Relaxed crystal structures

Cd8Zn24Se32Br (R3m), no spin, relaxed in r2SCAN:
{"group": "R3m", "cell": {"a": 16.413, "c": 20.316}, "sites": [["Cd", "3a", 0, 0, 0], ["Cd", "3a", 0, 0, 0.5114], ["Cd", "9b", -0.1667, 0.1667, 0.1691], ["Cd", "9b", 0.1678, -0.1678, 0.3362], ["Zn", "9b", 0.0846, -0.0846, 0.1608], ["Zn", "9b", -0.0832, 0.0832, 0.3292], ["Zn", "9b", 0.2496, -0.2496, 0.501], ["Zn", "9b", 0.0847, -0.0847, 0.67], ["Zn", "18c", -0.0832, -0.4176, 0.3343], ["Zn", "18c", -0.2526, -0.2532, 0.5042], ["Se", "3a", 0, 0, 0.1291], ["Se", "3a", 0, 0, 0.638], ["Se", "9b", -0.1672, 0.1672, 0.2986], ["Se", "9b", 0.1662, -0.1662, 0.4659], ["Se", "9b", 0.0849, -0.0849, 0.2805], ["Se", "9b", -0.0926, 0.0926, 0.4646], ["Se", "9b", 0.2463, -0.2463, 0.6231], ["Se", "9b", 0.0796, -0.0796, 0.7918], ["Se", "18c", -0.0851, -0.4134, 0.4555], ["Se", "18c", -0.2547, -0.2462, 0.6258], ["Br", "3a", 0, 0, 0.3806]]}
